Relaxed point defects in KNaEuNbO5 (P4/nmm)

Each is one defect in a periodic cell, named by the atoms that it adds and removes. Nearby atoms may have rearranged, and its site needn't be the most stable one. Unless it was free, the lattice is the bulk crystal's, which may come from another functional.

One O vacancy (Eu8K8Na8Nb8O39, net moment 50 μB), relaxed in r2SCAN:
71
Lattice="-11.3526 0 0 0 -11.3526 0 5.6763 5.6763 8.2175" pbc="T T T"
K -4.165 -7.188 0.085
O -6.987 -6.99 0.143
K -7.188 -4.166 0.085
O -1.343 -7.161 0.26
O -7.159 -1.345 0.26
O -1.295 -1.297 0.339
K -1.302 -4.221 0.353
K -4.219 -1.304 0.353
Na -4.25 -9.902 1.899
Na -9.901 -4.252 1.899
Nb -7.039 -7.041 1.984
Nb -1.385 -7.102 2.101
Na -4.223 -4.224 2.054
Nb -7.1 -1.387 2.1
Na 1.37 1.369 2.084
Nb -1.389 -1.39 2.18
O -8.372 -8.373 2.525
O -5.74 -8.368 2.57
O -2.765 -8.387 2.61
O -5.748 -5.75 2.643
O -0.051 -5.771 2.579
O -8.366 -5.742 2.57
O -8.386 -2.766 2.61
O -0.078 -2.771 2.619
O -5.77 -0.052 2.579
O -2.769 -0.08 2.619
O -2.679 -5.773 2.659
O -5.772 -2.68 2.659
O -2.695 -2.697 2.713
O -0.136 -8.396 2.907
O -8.394 -0.137 2.905
O -0.165 -0.166 3.141
Eu 1.517 -7 3.908
Eu -6.999 1.515 3.909
Eu 1.469 -1.639 4.017
Eu -1.637 1.467 4.018
Eu -4.265 -7.059 4.074
Eu -7.057 -4.266 4.073
Eu -1.411 -4.286 4.106
Eu -4.284 -1.413 4.106
O 0.135 -5.676 5.442
O 2.765 -5.627 5.435
O -5.675 0.133 5.442
O 2.667 2.666 5.389
O -5.625 2.763 5.435
O -5.566 -5.568 5.505
O -2.934 -5.574 5.515
O 0.112 -3 5.498
O 2.76 -3.035 5.471
O -5.572 -2.935 5.515
O -2.94 -2.942 5.518
O -2.998 0.111 5.498
O -3.034 2.759 5.471
O 1.977 -0.229 5.9
O -0.228 1.972 5.901
Nb -4.253 -4.255 6.1
Nb 1.432 -4.345 6.05
Na -1.426 -1.428 6.141
Nb -4.344 1.43 6.05
Na 4.176 -1.4 6.202
Na -1.399 4.175 6.202
Na 4.236 4.234 6.249
Nb 1.516 1.514 6.297
O 1.446 -4.329 7.885
O -4.328 1.443 7.885
O -4.269 -4.271 7.952
K 4.257 -4.246 8.002
K -4.245 4.255 8.002
K -1.42 -4.23 8.101
K -4.228 -1.421 8.102
O 1.707 1.704 8.096
